Relaxed point defects in GeSn3O8 (P2)

Each is one defect in a periodic cell, named by the atoms that it adds and removes. Nearby atoms may have rearranged, and its site needn't be the most stable one. Unless it was free, the lattice is the bulk crystal's, which may come from another functional.

O in place of one Ge atom (Ge7O65Sn24, charge +3, atomic moments summing to 2.6 μB), loosely relaxed in r2SCAN:
96
Lattice="9.2684 -5.6379 -0.0762 -9.2684 -5.6379 0.0762 0.138 -5.6379 -10.2433" pbc="T T T"
Sn -2.247 -12.981 -10.151
Ge -4.558 -10.3 -10.194
Sn -2.15 -7.612 -10.21
O 0.977 -14.629 -9.534
O 5.974 -9.062 -9.499
O 1.042 -6.357 -9.492
O -3.608 -11.766 -9.363
O 1.165 -11.832 -9.388
O 5.937 -11.773 -9.39
O 1.3 -9.209 -9.425
O -3.392 -9.117 -9.357
O 7.979 -10.844 -8.653
O -5.698 -10.652 -8.66
O -0.986 -10.729 -8.68
O 3.762 -10.653 -8.733
O 3.403 -13.491 -8.595
O 3.476 -7.882 -8.574
O -1.16 -13.52 -8.523
O -1.151 -7.966 -8.504
Sn 4.733 -12.183 -7.711
Sn 2.43 -9.47 -7.691
Sn 6.968 -9.398 -7.681
Sn 0.065 -6.589 -7.723
Sn -4.624 -12.156 -7.623
Sn 0.088 -12.165 -7.648
Sn -2.219 -9.479 -7.63
Sn -6.793 -9.433 -7.523
O 1.366 -13.503 -6.871
O 1.38 -7.848 -6.876
O 5.988 -7.785 -6.894
O -3.26 -7.849 -6.822
O 1.021 -4.96 -6.848
O -3.577 -10.631 -6.69
O 1.111 -10.643 -6.697
O 5.72 -10.64 -6.717
O 3.644 -11.807 -6.016
O 3.552 -9.106 -5.976
O 8.167 -9.105 -6.016
O -0.942 -6.186 -5.96
O 3.61 -6.121 -5.991
O -0.98 -11.79 -5.93
O -5.701 -9.089 -5.865
O -1.098 -9.14 -5.892
Ge 4.702 -10.365 -5.16
Sn 2.373 -7.518 -5.158
Sn 7.031 -7.52 -5.164
Ge -4.565 -10.362 -5.084
Ge 0.086 -10.363 -5.096
Sn -6.89 -7.494 -5.054
Sn -2.241 -7.493 -5.116
Ge 0.05 -4.726 -5.149
O 1.235 -3.502 -4.353
O 1.082 -11.823 -4.283
O -3.429 -9.09 -4.303
O 1.238 -9.105 -4.306
O 5.852 -9.108 -4.344
O 1.121 -6.15 -4.311
O 5.796 -6.122 -4.33
O -3.508 -6.17 -4.229
O 3.684 -10.642 -3.604
O 3.715 -4.993 -3.555
O -0.975 -5.005 -3.547
O -0.884 -10.599 -3.399
O -1.229 -7.865 -3.374
O 8.024 -7.85 -3.447
O 3.418 -7.784 -3.429
O -5.871 -7.85 -3.346
Sn -2.335 -9.432 -2.643
Sn 2.439 -9.397 -2.641
Sn 0.05 -6.527 -2.596
Sn 4.761 -6.517 -2.621
Sn -2.293 -3.833 -2.551
Sn 2.355 -3.842 -2.615
Sn 0.069 -12.23 -2.524
Sn -4.595 -6.546 -2.533
O 1.427 -10.846 -1.671
O 1.299 -7.881 -1.723
O 5.928 -7.882 -1.747
O 1.287 -2.329 -1.742
O -3.267 -7.853 -1.65
O 1.121 -5.09 -1.564
O 5.834 -5.013 -1.585
O -3.627 -5.016 -1.511
O -1.029 -6.194 -0.857
O -5.801 -6.135 -0.853
O 3.744 -6.127 -0.882
O 3.527 -3.479 -0.887
O 3.43 -9.063 -0.82
O 8.354 -6.348 -0.837
O -1.166 -3.57 -0.819
O -0.845 -8.987 -0.722
Sn 2.385 -7.342 -0.094
Ge 4.695 -4.661 -0.05
O 0.002 -9.729 -0.01
Ge -0.004 -4.776 -0.001
Sn 2.285 -1.975 -0.035

O in place of one Ge atom (Ge7O65Sn24, charge +1, atomic moments summing to 0.8 μB), loosely relaxed in r2SCAN:
96
Lattice="9.2684 -5.6379 -0.0762 -9.2684 -5.6379 0.0762 0.138 -5.6379 -10.2433" pbc="T T T"
Sn -2.195 -7.559 -10.195
Sn -2.232 -13.039 -10.143
O 1.009 -14.628 -9.535
O 5.753 -11.849 -9.461
O 5.968 -9.103 -9.494
O 1.174 -11.824 -9.406
O 1.307 -9.171 -9.442
O -3.397 -9.127 -9.366
O 1.156 -6.304 -9.444
O -3.507 -11.749 -9.304
O -0.942 -10.682 -8.668
O 3.712 -10.648 -8.721
O 3.383 -13.506 -8.587
O 8.138 -10.763 -8.626
O -5.663 -10.667 -8.639
O 3.496 -7.881 -8.567
O -1.165 -13.491 -8.497
O -1.169 -7.922 -8.504
Sn 0.106 -12.164 -7.671
Sn 4.71 -12.176 -7.723
Sn -2.223 -9.468 -7.653
Sn 7.033 -9.45 -7.7
Sn 2.409 -9.438 -7.704
Sn 0.056 -6.517 -7.74
Sn -4.583 -12.176 -7.614
Sn -6.812 -9.45 -7.539
O 1.365 -13.505 -6.855
O 1.36 -7.824 -6.887
O 6.005 -7.833 -6.887
O -3.279 -7.851 -6.828
O -3.557 -10.634 -6.677
O 1.117 -10.642 -6.706
O 5.717 -10.645 -6.727
O 1.099 -4.993 -6.749
O -0.978 -11.797 -5.956
O 3.643 -11.819 -6.006
O 3.54 -9.114 -5.977
O 8.186 -9.113 -5.987
O 3.635 -6.149 -5.987
O -5.702 -9.097 -5.871
O -1.105 -9.139 -5.918
O -0.941 -6.185 -5.941
Ge 4.701 -10.364 -5.163
Sn 2.357 -7.52 -5.165
Sn 7.043 -7.53 -5.17
Ge -4.562 -10.365 -5.085
Ge 0.073 -10.371 -5.115
Sn -2.238 -7.505 -5.127
Ge 0.064 -4.734 -5.126
Sn -6.893 -7.506 -5.04
O 1.082 -11.819 -4.287
O -3.423 -9.1 -4.294
O 1.222 -9.111 -4.331
O 5.859 -9.117 -4.343
O 1.12 -6.156 -4.28
O 5.776 -6.15 -4.34
O 1.242 -3.499 -4.323
O -3.51 -6.181 -4.238
O 3.685 -10.644 -3.592
O 3.699 -4.995 -3.571
O -0.952 -10.629 -3.483
O -0.981 -5.003 -3.533
O -1.228 -7.867 -3.386
O 3.406 -7.817 -3.449
O 8.035 -7.835 -3.445
O -5.854 -7.849 -3.339
Sn -2.318 -9.446 -2.621
Sn 2.395 -9.422 -2.635
Sn 0.03 -6.524 -2.572
Sn 4.728 -6.533 -2.633
Sn 2.363 -3.833 -2.593
Sn 0.055 -12.181 -2.513
Sn -4.571 -6.54 -2.523
Sn -2.279 -3.802 -2.539
O 5.911 -7.878 -1.752
O 1.287 -10.774 -1.697
O -3.251 -7.865 -1.657
O 1.304 -7.859 -1.749
O 1.31 -2.275 -1.743
O 1.077 -5.041 -1.575
O 5.797 -5.026 -1.607
O -3.585 -5.008 -1.524
O 3.637 -6.108 -0.95
O 8.262 -6.304 -0.88
O 3.532 -3.49 -0.881
O 3.432 -9.101 -0.829
O -5.635 -6.203 -0.792
O -1.04 -6.185 -0.838
O -1.173 -3.53 -0.804
O -0.889 -8.987 -0.722
Sn 2.369 -7.393 -0.1
O -0.002 -9.761 -0.003
Ge -4.682 -4.712 0.038
Ge -0.004 -4.74 -0.001
Ge 4.678 -4.715 -0.038
Sn 2.334 -1.935 -0.045

O in place of one Ge atom (Ge7O65Sn24, charge -1, atomic moments summing to 0.9 μB), loosely relaxed in r2SCAN:
96
Lattice="9.2684 -5.6379 -0.0762 -9.2684 -5.6379 0.0762 0.138 -5.6379 -10.2433" pbc="T T T"
Ge 4.771 -10.336 -10.277
Sn 2.43 -7.457 -10.244
Sn -2.217 -13.072 -10.15
O 1.055 -14.583 -9.501
O 5.703 -11.855 -9.485
O 5.959 -9.117 -9.488
O 1.178 -11.811 -9.417
O -3.359 -9.097 -9.403
O 1.3 -9.137 -9.434
O -3.442 -11.742 -9.295
O 1.342 -6.173 -9.245
O -0.921 -10.66 -8.67
O 3.695 -10.652 -8.708
O 3.376 -13.509 -8.582
O 8.096 -10.806 -8.607
O -5.541 -10.609 -8.615
O 3.539 -7.892 -8.564
O -1.184 -13.485 -8.477
O -1.157 -7.897 -8.541
Sn 0.09 -6.506 -7.755
Sn 0.113 -12.168 -7.691
Sn 4.703 -12.191 -7.731
Sn 7.032 -9.462 -7.7
Sn -2.227 -9.442 -7.695
Sn 2.415 -9.417 -7.71
Sn -4.551 -12.171 -7.621
Sn -6.86 -9.492 -7.609
O 1.353 -13.527 -6.875
O 1.356 -7.85 -6.853
O 5.997 -7.852 -6.874
O -3.274 -7.852 -6.826
O 1.128 -10.651 -6.722
O 5.705 -10.659 -6.73
O -3.524 -10.635 -6.664
O 1.096 -4.993 -6.698
O 3.645 -11.852 -6.002
O -0.981 -11.813 -5.986
O 3.538 -9.139 -5.97
O 8.181 -9.138 -5.98
O 3.647 -6.169 -5.992
O -1.102 -9.153 -5.949
O -5.722 -9.126 -5.903
O -0.929 -6.22 -5.923
Ge 4.702 -10.387 -5.161
Sn 7.043 -7.533 -5.174
Ge -4.565 -10.364 -5.084
Ge 0.075 -10.392 -5.138
Sn -6.906 -7.546 -5.057
Sn -2.226 -7.547 -5.112
Sn 2.362 -7.532 -5.148
Ge 0.061 -4.754 -5.107
O 5.867 -9.139 -4.351
O 1.067 -11.856 -4.321
O -3.407 -9.128 -4.264
O 1.223 -9.137 -4.341
O 1.119 -6.173 -4.259
O 5.759 -6.17 -4.33
O 1.238 -3.515 -4.297
O -3.509 -6.214 -4.242
O 3.699 -10.659 -3.591
O 3.661 -4.998 -3.582
O -0.959 -10.632 -3.547
O 8.049 -7.851 -3.469
O -0.992 -5.013 -3.522
O -1.217 -7.887 -3.37
O 3.409 -7.851 -3.449
O -5.857 -7.853 -3.344
Sn -2.267 -9.492 -2.555
Sn 2.373 -9.459 -2.623
Sn 0.024 -6.53 -2.554
Sn 4.688 -6.533 -2.624
Sn 2.364 -3.805 -2.55
Sn 0.045 -12.145 -2.491
Sn -4.566 -6.553 -2.514
Sn -2.28 -3.779 -2.534
O 5.866 -7.892 -1.757
O 1.321 -7.846 -1.768
O 1.308 -10.805 -1.714
O -3.24 -7.871 -1.663
O 1.294 -2.258 -1.706
O 1.058 -5.022 -1.575
O 5.675 -4.969 -1.631
O -3.559 -5.013 -1.536
O 8.061 -6.172 -1.079
O 3.579 -6.104 -0.95
O 3.444 -9.117 -0.833
O -5.567 -6.217 -0.761
O -1.041 -6.171 -0.827
O -1.162 -3.498 -0.811
O 3.494 -3.459 -0.842
O -0.924 -8.943 -0.75
Sn 2.355 -7.432 -0.096
O 0.005 -9.757 -0.004
Ge -4.635 -4.699 0.032
Ge -0.001 -4.714 -0.001
Sn -2.293 -1.818 0

O in place of one Ge atom (Ge7O65Sn24, charge -3, atomic moments summing to 0.9 μB), loosely relaxed in r2SCAN:
96
Lattice="9.2684 -5.6379 -0.0762 -9.2684 -5.6379 0.0762 0.138 -5.6379 -10.2433" pbc="T T T"
Sn 2.473 -13.199 -10.239
O 5.744 -11.855 -9.494
O 5.861 -9.096 -9.476
O -3.42 -11.797 -9.373
O 1.193 -11.781 -9.428
O -3.303 -9.13 -9.415
O 1.307 -9.144 -9.436
O 1.363 -14.55 -9.309
O 1.322 -6.268 -9.299
O 7.797 -10.878 -8.753
O -0.889 -10.635 -8.667
O 3.72 -10.642 -8.698
O -5.497 -10.612 -8.626
O 3.526 -7.882 -8.551
O 3.559 -13.472 -8.521
O -1.303 -13.384 -8.485
O 8.988 -10.119 -8.548
O -1.141 -7.865 -8.53
Sn 0.129 -12.2 -7.735
Sn -4.536 -12.141 -7.669
Sn 4.762 -12.149 -7.72
Sn -6.844 -9.43 -7.654
Sn -2.191 -9.446 -7.689
Sn 2.428 -9.441 -7.717
Sn 6.944 -9.314 -7.715
Sn 0.201 -6.568 -7.747
O 1.356 -13.49 -6.821
O 1.381 -7.901 -6.824
O -3.232 -7.84 -6.834
O 5.94 -7.802 -6.803
O 1.137 -10.664 -6.732
O -3.502 -10.628 -6.673
O 5.746 -10.616 -6.739
O 1.209 -5.053 -6.643
O -0.974 -11.806 -6.016
O 3.675 -11.819 -6.003
O -1.071 -9.14 -5.963
O 3.558 -9.133 -5.98
O 8.169 -9.13 -6.028
O -0.925 -6.188 -6.029
O 3.68 -6.176 -6.001
O -5.712 -9.123 -5.903
Ge 4.715 -10.363 -5.165
Ge -4.558 -10.361 -5.083
Ge 0.085 -10.396 -5.136
Sn -6.898 -7.515 -5.066
Sn -2.22 -7.527 -5.131
Sn 2.394 -7.527 -5.14
Sn 7.067 -7.487 -5.144
Ge 0.08 -4.76 -5.141
O 5.889 -9.123 -4.362
O 1.064 -11.847 -4.323
O -3.394 -9.133 -4.28
O 1.236 -9.13 -4.345
O -3.51 -6.177 -4.282
O 1.104 -6.201 -4.269
O 5.744 -6.168 -4.311
O 1.228 -3.515 -4.323
O -0.989 -10.632 -3.583
O 3.681 -10.62 -3.616
O -0.981 -5.023 -3.565
O 3.635 -5.011 -3.592
O 3.429 -7.87 -3.452
O 8.088 -7.845 -3.468
O -5.883 -7.842 -3.367
O -1.223 -7.832 -3.446
Sn 2.341 -9.454 -2.582
Sn -4.617 -6.498 -2.559
Sn 4.663 -6.536 -2.592
Sn -2.247 -3.787 -2.556
Sn 2.34 -3.801 -2.585
Sn 0.047 -12.083 -2.461
Sn -2.251 -9.441 -2.508
Sn 0.024 -6.565 -2.54
O 5.886 -7.899 -1.792
O -3.425 -7.833 -1.762
O 1.362 -7.82 -1.762
O 1.308 -10.797 -1.699
O 1.288 -2.259 -1.731
O -3.553 -4.997 -1.577
O 1.05 -5.011 -1.61
O 5.621 -4.977 -1.647
O 8.052 -6.208 -1.054
O 3.529 -9.121 -0.865
O -1.209 -8.924 -0.926
O 3.556 -6.174 -0.894
O -1.047 -6.121 -0.854
O 3.455 -3.498 -0.853
O -5.591 -6.205 -0.782
O -1.142 -3.498 -0.825
Sn -2.332 -7.536 -0.066
Ge 4.615 -4.737 -0.054
Ge -4.608 -4.731 0.014
Ge 0.015 -4.728 -0.015
Sn -2.293 -1.871 -0.022
Sn 2.321 -1.86 -0.036

O in place of one Sn atom (Ge8O65Sn23, charge +2, atomic moments summing to 1.6 μB), loosely relaxed in r2SCAN:
96
Lattice="9.2684 -5.6379 -0.0762 -9.2684 -5.6379 0.0762 0.138 -5.6379 -10.2433" pbc="T T T"
Sn 2.453 -7.518 -10.261
Ge -4.466 -10.443 -10.191
Ge 4.8 -10.232 -10.179
Sn -2.238 -7.497 -10.215
O 1.59 -11.822 -9.609
O 1.281 -14.869 -9.473
O 5.737 -11.785 -9.473
O -3.351 -9.143 -9.357
O 1.3 -9.146 -9.449
O 5.976 -9.066 -9.421
O 1.133 -6.239 -9.41
O -3.397 -11.816 -9.331
O -0.775 -10.674 -8.716
O 8.307 -10.683 -8.748
O 3.737 -10.612 -8.653
O 3.702 -13.624 -8.583
O -1.048 -13.52 -8.555
O -5.533 -10.704 -8.628
O 3.477 -7.862 -8.551
O -1.168 -7.881 -8.539
Sn 4.778 -12.139 -7.683
Sn -6.837 -9.481 -7.705
Sn -2.182 -9.47 -7.656
Sn 2.423 -9.409 -7.676
Sn 7.107 -9.434 -7.705
Sn 0.087 -6.548 -7.675
Sn -4.523 -12.195 -7.624
Sn 0.107 -12.186 -7.645
O 1.519 -13.422 -7.003
O 6.06 -7.836 -6.908
O -3.232 -7.851 -6.816
O 1.358 -7.853 -6.836
O -3.502 -10.655 -6.66
O 1.143 -10.661 -6.73
O 5.771 -10.613 -6.725
O 1.11 -4.988 -6.732
O -0.976 -11.801 -5.978
O 3.673 -11.801 -5.994
O 8.227 -9.079 -6.01
O -0.978 -6.16 -5.963
O 3.675 -6.205 -5.972
O -5.736 -9.158 -5.918
O -1.065 -9.132 -5.939
O 3.544 -9.11 -5.944
Sn 7.013 -7.499 -5.174
Ge -4.581 -10.376 -5.089
Ge 0.081 -10.372 -5.109
Ge 4.688 -10.365 -5.141
Sn -6.862 -7.539 -5.095
Sn -2.248 -7.525 -5.096
Sn 2.364 -7.536 -5.113
Ge 0.076 -4.726 -5.135
O 1.092 -11.845 -4.317
O 1.232 -9.151 -4.28
O -3.432 -9.133 -4.263
O 5.812 -9.085 -4.35
O 1.098 -6.161 -4.285
O 5.735 -6.164 -4.291
O 1.222 -3.467 -4.34
O -3.521 -6.161 -4.238
O -1.006 -4.977 -3.553
O 3.621 -5.019 -3.556
O -0.998 -10.655 -3.543
O 3.655 -10.629 -3.548
O -1.26 -7.854 -3.377
O -5.86 -7.849 -3.369
O 7.98 -7.837 -3.449
O 3.282 -7.808 -3.314
Sn 0.026 -12.192 -2.581
Sn 0 -6.499 -2.592
Sn 4.639 -6.543 -2.615
Sn -2.344 -3.793 -2.577
Sn 2.349 -3.768 -2.603
Sn -2.32 -9.475 -2.543
Sn 2.346 -9.468 -2.497
Sn -4.589 -6.547 -2.528
O 1.066 -7.99 -1.693
O -3.331 -7.876 -1.671
O 5.82 -7.879 -1.728
O 1.29 -2.221 -1.728
O 1.035 -10.695 -1.579
O 1.016 -4.952 -1.633
O 5.551 -5.032 -1.564
O -3.535 -5.046 -1.529
O 8.173 -6.183 -0.948
O -1.225 -3.426 -0.852
O -1.178 -9.16 -0.829
O 3.497 -9.23 -0.811
O -5.631 -6.239 -0.791
O -0.958 -6.152 -0.795
O 3.258 -6.137 -0.78
O 3.471 -3.491 -0.833
O 2.32 -6.909 -0.093
Ge -0.046 -4.58 -0.109
Ge -0.035 -10.44 -0.015
Sn -2.268 -7.508 0.008

O in place of one Sn atom (Ge8O65Sn23, charge -2), loosely relaxed in r2SCAN:
96
Lattice="9.2684 -5.6379 -0.0762 -9.2684 -5.6379 0.0762 0.138 -5.6379 -10.2433" pbc="T T T"
Sn -2.216 -13.119 -10.208
Sn 2.559 -13.112 -10.176
Ge 0.145 -10.361 -10.224
Sn -2.168 -7.514 -10.207
O 1.518 -14.968 -9.499
O 5.926 -9.088 -9.476
O 1.058 -6.294 -9.476
O -3.544 -11.764 -9.356
O 1.159 -11.823 -9.413
O 5.863 -11.752 -9.439
O -3.311 -9.131 -9.409
O 1.316 -9.137 -9.428
O -5.721 -10.676 -8.837
O -0.925 -10.635 -8.657
O 3.736 -10.589 -8.707
O 8.37 -10.607 -8.75
O 3.63 -13.44 -8.606
O -1.17 -13.468 -8.537
O -1.134 -7.809 -8.494
O 3.459 -7.806 -8.545
O -7.017 -9.897 -8.374
Sn 0.114 -12.165 -7.663
Sn 4.747 -12.156 -7.702
Sn 2.429 -9.42 -7.691
Sn 7.053 -9.409 -7.741
Sn -4.608 -12.082 -7.615
Sn -2.197 -9.408 -7.65
Sn 0.132 -6.444 -7.617
O 1.306 -13.484 -6.926
O 5.978 -7.793 -6.933
O 5.742 -10.598 -6.751
O -3.219 -7.819 -6.811
O 1.368 -7.845 -6.848
O -3.53 -10.607 -6.692
O 1.098 -10.584 -6.72
O 1.076 -5.058 -6.538
O -1.016 -11.772 -5.97
O 3.651 -11.779 -6.002
O 3.539 -9.094 -5.963
O 8.118 -9.112 -5.992
O -1.083 -9.124 -5.909
O -1.048 -6.188 -5.916
O 3.686 -6.179 -5.946
O -5.578 -9.07 -5.837
Ge 4.673 -10.364 -5.164
Sn -6.875 -7.687 -5.241
Sn 6.987 -7.502 -5.204
Ge 0.087 -10.38 -5.125
Ge -4.588 -10.302 -5.068
Sn -2.256 -7.54 -5.066
Sn 2.357 -7.48 -5.133
Ge 0.045 -4.739 -5.107
O 1.122 -11.844 -4.352
O 1.224 -9.117 -4.291
O 5.832 -9.107 -4.344
O 5.755 -6.138 -4.311
O 1.174 -3.486 -4.268
O -3.361 -9.121 -4.21
O -3.538 -6.168 -4.242
O 1.103 -6.203 -4.185
O 3.655 -10.602 -3.563
O -0.954 -10.638 -3.534
O 8.005 -7.833 -3.484
O -0.992 -5.011 -3.502
O 3.654 -4.99 -3.542
O -5.938 -7.818 -3.375
O 3.383 -7.812 -3.416
O -1.208 -7.846 -3.348
Sn 0.079 -12.196 -2.64
Sn 2.35 -9.407 -2.566
Sn -4.633 -6.552 -2.564
Sn 4.683 -6.509 -2.604
Sn 2.341 -3.785 -2.592
Sn -2.237 -9.441 -2.512
Sn 0.052 -6.538 -2.496
Sn -2.284 -3.787 -2.55
O 5.931 -7.841 -1.757
O -3.322 -7.831 -1.69
O 1.271 -2.231 -1.714
O 1.06 -10.668 -1.613
O 1.312 -7.859 -1.609
O -3.567 -5.017 -1.572
O 1.055 -4.99 -1.559
O 5.706 -4.978 -1.619
O 8.185 -6.182 -1.01
O 3.526 -9.085 -0.899
O -5.684 -6.173 -0.863
O 3.617 -6.122 -0.895
O 3.493 -3.459 -0.863
O -1.116 -9.128 -0.781
O -1.063 -6.157 -0.819
O -1.154 -3.48 -0.808
Ge -0.049 -10.498 -0.052
Ge -4.615 -4.685 -0.037
Ge 4.648 -4.712 -0.039
Sn 2.327 -1.879 -0.031

O in place of one Sn atom (Ge8O65Sn23, charge -4), loosely relaxed in r2SCAN:
96
Lattice="9.2684 -5.6379 -0.0762 -9.2684 -5.6379 0.0762 0.138 -5.6379 -10.2433" pbc="T T T"
Ge 4.783 -10.375 -10.274
Ge 0.134 -16.004 -10.216
Sn 2.372 -13.085 -10.193
Ge -4.52 -10.347 -10.159
Sn -2.152 -7.626 -10.195
Sn 2.473 -7.538 -10.237
Sn -2.059 -12.987 -10.148
O 1.33 -14.801 -9.457
O 5.852 -11.854 -9.46
O 1.224 -11.69 -9.461
O 5.889 -9.146 -9.496
O -3.577 -11.842 -9.364
O 1.282 -9.099 -9.437
O 1.174 -6.208 -9.401
O -3.39 -9.116 -9.336
O -1.234 -10.616 -9.217
O 3.756 -10.664 -8.679
O 8.353 -10.711 -8.737
O -1.121 -13.616 -8.583
O 3.508 -13.484 -8.569
O -5.614 -10.635 -8.589
O -1.123 -7.932 -8.484
O 3.448 -7.885 -8.51
Sn 7.078 -9.397 -7.811
Sn 4.808 -12.209 -7.733
Sn -2.056 -9.671 -7.652
Sn 2.341 -9.567 -7.711
Sn 0.11 -6.571 -7.677
Sn -4.58 -12.159 -7.614
Sn -6.889 -9.364 -7.587
O -1.173 -11.485 -7.176
O 1.373 -13.498 -6.854
O 5.962 -7.856 -6.883
O 5.814 -10.651 -6.762
O -3.209 -7.92 -6.844
O 1.377 -7.883 -6.847
O 1.112 -5.029 -6.716
O -3.605 -10.619 -6.63
O 1.25 -10.648 -6.506
O 3.761 -11.842 -5.991
O 8.142 -9.152 -6.009
O 3.587 -9.15 -5.98
O -0.958 -6.204 -5.961
O 3.636 -6.207 -5.961
O -1.028 -9.092 -5.88
O -5.716 -9.135 -5.845
O -1.015 -11.739 -5.731
Ge 4.734 -10.396 -5.183
Sn 6.993 -7.564 -5.195
Ge 0.069 -4.719 -5.161
Ge -4.578 -10.361 -5.061
Ge 0.15 -10.34 -5.104
Sn -2.244 -7.565 -5.128
Sn 2.417 -7.595 -5.145
Sn -6.955 -7.448 -5.132
O 5.863 -9.149 -4.335
O 1.151 -6.19 -4.339
O 5.72 -6.2 -4.305
O 1.207 -3.483 -4.315
O 1.126 -11.783 -4.183
O -3.401 -9.131 -4.224
O 1.244 -9.084 -4.211
O -3.486 -6.182 -4.225
O 3.677 -10.634 -3.565
O -0.964 -5.007 -3.589
O 3.657 -4.996 -3.552
O -0.958 -10.593 -3.467
O 8.034 -7.834 -3.492
O 3.433 -7.857 -3.41
O -5.871 -7.806 -3.397
O -1.228 -7.837 -3.407
Sn 0.105 -6.541 -2.647
Sn 4.679 -6.529 -2.571
Sn 2.361 -3.748 -2.618
Sn 0.005 -12.158 -2.522
Sn -2.259 -9.393 -2.483
Sn 2.389 -9.448 -2.514
Sn -4.582 -6.533 -2.506
Sn -2.247 -3.822 -2.549
O 5.952 -7.858 -1.771
O 1.339 -7.836 -1.732
O 1.088 -4.978 -1.678
O 1.334 -2.172 -1.733
O 1.059 -10.645 -1.552
O -3.292 -7.796 -1.623
O 5.689 -4.985 -1.629
O -3.579 -4.985 -1.526
O -1.005 -6.18 -1.036
O -1.055 -3.399 -0.956
O 3.621 -6.179 -0.862
O 8.212 -6.193 -0.885
O 3.478 -3.482 -0.866
O -1.121 -9.128 -0.809
O 3.492 -9.1 -0.821
O -5.705 -6.148 -0.816
Ge 0.045 -4.791 -0.028

O in place of one Sn atom (Ge8O65Sn23, charge +3, atomic moments summing to 2.5 μB), loosely relaxed in r2SCAN:
96
Lattice="9.2684 -5.6379 -0.0762 -9.2684 -5.6379 0.0762 0.138 -5.6379 -10.2433" pbc="T T T"
Ge -4.476 -10.466 -10.185
Ge 4.833 -10.191 -10.18
O 1.677 -11.882 -9.592
O 1.327 -14.892 -9.519
O 5.708 -11.78 -9.492
O 1.298 -9.164 -9.446
O -3.399 -9.121 -9.351
O 6.002 -9.052 -9.418
O 1.121 -6.26 -9.414
O -3.384 -11.805 -9.321
O 8.308 -10.684 -8.759
O -0.782 -10.673 -8.714
O 3.72 -10.622 -8.678
O 3.679 -13.603 -8.555
O -1.028 -13.521 -8.556
O -5.547 -10.728 -8.631
O 3.484 -7.881 -8.555
O -1.184 -7.878 -8.55
Sn 4.788 -12.132 -7.677
Sn -6.841 -9.501 -7.712
Sn -2.194 -9.463 -7.656
Sn 2.42 -9.41 -7.664
Sn 7.128 -9.433 -7.702
Sn 0.079 -6.553 -7.676
Sn -4.527 -12.2 -7.621
Sn 0.081 -12.184 -7.61
O 1.542 -13.41 -7.029
O 6.072 -7.833 -6.915
O 1.356 -7.851 -6.836
O -3.231 -7.844 -6.816
O 1.138 -10.665 -6.728
O -3.509 -10.65 -6.668
O 5.765 -10.595 -6.738
O 1.103 -4.989 -6.739
O -0.985 -11.789 -5.958
O 3.672 -11.791 -6
O 8.234 -9.067 -6.007
O 3.673 -6.206 -5.966
O -0.985 -6.147 -5.965
O -5.743 -9.154 -5.924
O -1.067 -9.126 -5.942
O 3.545 -9.101 -5.939
Sn 7.011 -7.5 -5.176
Ge -4.58 -10.363 -5.101
Ge 0.074 -10.362 -5.101
Ge 4.686 -10.362 -5.142
Sn -6.861 -7.534 -5.099
Sn -2.25 -7.519 -5.099
Sn 2.356 -7.53 -5.109
Ge 0.08 -4.72 -5.142
O 1.091 -11.844 -4.316
O 1.241 -9.156 -4.29
O -3.435 -9.127 -4.261
O 5.794 -9.07 -4.35
O 5.741 -6.154 -4.315
O 1.093 -6.149 -4.284
O 1.219 -3.461 -4.342
O -3.517 -6.148 -4.239
O 3.622 -5.025 -3.555
O -0.995 -10.649 -3.537
O 3.664 -10.635 -3.547
O -1.002 -4.955 -3.54
O -5.863 -7.851 -3.371
O -1.266 -7.844 -3.384
O 7.961 -7.834 -3.442
O 3.222 -7.778 -3.259
Sn 4.671 -6.543 -2.655
Sn 0.021 -12.2 -2.584
Sn -0.02 -6.489 -2.602
Sn -2.368 -3.793 -2.58
Sn 2.344 -3.769 -2.613
Sn -2.308 -9.464 -2.543
Sn 2.336 -9.514 -2.51
Sn -4.583 -6.558 -2.53
O 1.152 -7.933 -1.767
O -3.317 -7.874 -1.657
O 5.794 -7.882 -1.724
O 1.276 -2.242 -1.724
O 1.041 -10.723 -1.579
O 1.046 -4.98 -1.595
O 5.551 -5.03 -1.567
O -3.54 -5.05 -1.52
O 8.155 -6.166 -0.958
O -1.248 -3.416 -0.858
O 3.46 -9.259 -0.787
O -1.115 -9.123 -0.847
O -5.624 -6.263 -0.792
O -0.92 -6.157 -0.773
O 3.469 -3.513 -0.835
O 3.208 -6.221 -0.735
Ge -0.075 -4.547 -0.105
Ge -0.026 -10.453 -0.018
Sn -2.254 -7.492 0.019
O 2.362 -6.954 -0.037
Sn 2.313 -1.891 -0.019
Sn -2.387 -1.844 0.02
